Relaxed structures from a DFT study of the reaction N-AlMe(OiPr)* + H → N-Al(OiPr)* + CH4 (ligand's removal by a hydrogen atom; following N-H* + AlMe2(OiPr) → N-AlMe(OiPr)* + CH4; the grafted Al is bonded to one N and one NH2 of the surface) on AlN(10-10), with one NH2 on each top Al and one H on each top N

They can include metastable forms and reference structures, such as a clean host or a free molecule. Learned potentials proposed many of the starting structures, and made any amorphous part.

A slab (Al49C3H42N60O, net moment 1 μB), relaxed in r2SCAN+rVV10 with the first 72 atoms held:
155
Lattice="10.556 0 0 -4.6852 8.7729 0 0 0 30" pbc="T T F"
H 1.182 0.505 6
H 3.919 1.971 6
H 6.657 3.428 6
H -1.161 4.895 6
H 1.577 6.352 6
H 4.315 7.818 6
H 2.739 0.37 6.476
H 5.476 1.83 6.475
H 8.215 3.294 6.476
H 0.396 4.754 6.476
H 3.135 6.218 6.476
H 5.872 7.679 6.476
N 1.778 0.233 6.77
N 4.515 1.695 6.77
N 7.253 3.156 6.771
N -0.566 4.62 6.77
N 2.173 6.081 6.771
N 4.91 7.544 6.77
H 8.093 1.277 7.665
H 0.274 2.738 7.665
H 3.012 4.201 7.665
H 5.75 5.662 7.665
H -2.068 7.125 7.665
H 0.67 8.586 7.665
Al 1.391 0.721 8.49
Al 4.128 2.183 8.49
Al 6.866 3.645 8.49
Al -0.952 5.107 8.49
Al 1.786 6.569 8.49
Al 4.524 8.031 8.49
N 8.298 0.921 8.607
N 0.48 2.384 8.607
N 3.218 3.846 8.607
N 5.956 5.308 8.607
N -1.863 6.77 8.607
N 0.875 8.232 8.607
N 3.023 0.95 9.423
N 5.761 2.412 9.423
N -2.057 3.875 9.423
N 0.681 5.337 9.423
N 3.418 6.799 9.423
N -4.4 8.261 9.423
Al 6.633 0.752 9.457
Al 9.371 2.214 9.457
Al 1.553 3.676 9.457
Al 4.29 5.138 9.457
Al 7.028 6.6 9.457
Al -0.79 8.062 9.457
Al 0.003 0.001 11.213
N 6.924 0.212 11.232
Al 2.741 1.463 11.213
N -0.894 1.674 11.232
Al 5.479 2.925 11.213
N 1.843 3.136 11.232
Al -2.339 4.387 11.213
N 4.581 4.598 11.232
Al 0.398 5.849 11.213
N -3.237 6.06 11.232
Al 3.136 7.311 11.213
N -0.499 7.522 11.232
Al 5.278 0.001 12.131
N 1.648 0.213 12.116
Al 8.016 1.463 12.131
N 4.386 1.676 12.116
Al 0.198 2.925 12.131
N 7.124 3.138 12.116
Al 2.936 4.387 12.131
N -0.694 4.6 12.116
Al 5.673 5.849 12.131
N 2.043 6.062 12.116
Al -2.145 7.311 12.131
N 4.781 7.524 12.116
Al 1.371 0.734 13.906
N 8.296 0.943 13.92
Al 4.11 2.193 13.906
N 0.475 2.407 13.918
Al 6.847 3.659 13.905
N 3.212 3.867 13.921
Al -0.971 5.117 13.91
N 5.951 5.331 13.918
Al 1.765 6.579 13.907
N -1.868 6.789 13.919
Al 4.503 8.041 13.908
N 0.87 8.252 13.917
Al 6.647 0.734 14.811
N 3.015 0.944 14.802
Al -1.169 2.197 14.821
N 5.759 2.409 14.796
Al 1.568 3.651 14.823
N -2.065 3.87 14.812
Al 4.308 5.115 14.819
N 0.678 5.329 14.815
Al 7.041 6.578 14.822
N 3.409 6.788 14.81
Al -0.78 8.042 14.813
N -4.405 8.255 14.804
Al -0.004 0.034 16.576
N 6.922 0.202 16.599
Al 2.763 1.496 16.59
N -0.885 1.684 16.609
Al 5.454 2.932 16.583
N 1.839 3.135 16.615
Al 8.191 4.405 16.592
N 4.588 4.602 16.607
Al 0.388 5.862 16.594
N 7.308 6.059 16.612
Al 3.124 7.325 16.587
N -0.5 7.515 16.604
N 1.668 0.2 17.413
N 4.396 1.69 17.445
N 7.13 3.106 17.426
N -0.698 4.586 17.438
N 4.791 7.527 17.419
Al 5.259 0.028 17.454
Al 8.035 1.431 17.526
Al 2.972 4.327 17.532
Al 5.663 5.85 17.544
N 2.066 6.019 17.467
Al -2.141 7.285 17.53
Al 0.206 2.919 17.555
H 1.547 0.478 18.393
H 6.945 3.32 18.412
H -0.852 4.957 18.384
H 1.903 6.345 18.424
H 4.553 7.86 18.362
N 8.282 0.868 19.251
N 0.446 2.646 19.338
N 3.268 3.671 19.277
N 5.709 5.478 19.314
N -1.9 6.776 19.276
N 0.54 8.649 19.316
Al 4.261 1.844 19.368
H 9.198 1.096 19.625
H -2.62 6.125 19.582
H 2.361 3.591 19.736
H 5.861 4.564 19.721
H 0.024 7.853 19.68
H 1.083 2.011 19.806
H 3.833 4.351 19.789
H 1.424 8.697 19.813
H 7.607 1.271 19.894
H -0.235 2.972 20.011
H 5.774 6.19 20.028
H -1.886 7.514 19.976
O 5.738 2.529 20.116
H 7.526 4.217 21.072
C 5.882 2.856 21.487
H 8.025 2.599 21.59
C 7.286 3.39 21.744
H 5.161 3.653 21.748
H 6.312 0.855 22.176
H 4.588 1.266 22.192
C 5.594 1.654 22.379
H 7.381 3.746 22.772
H 5.671 1.925 23.434
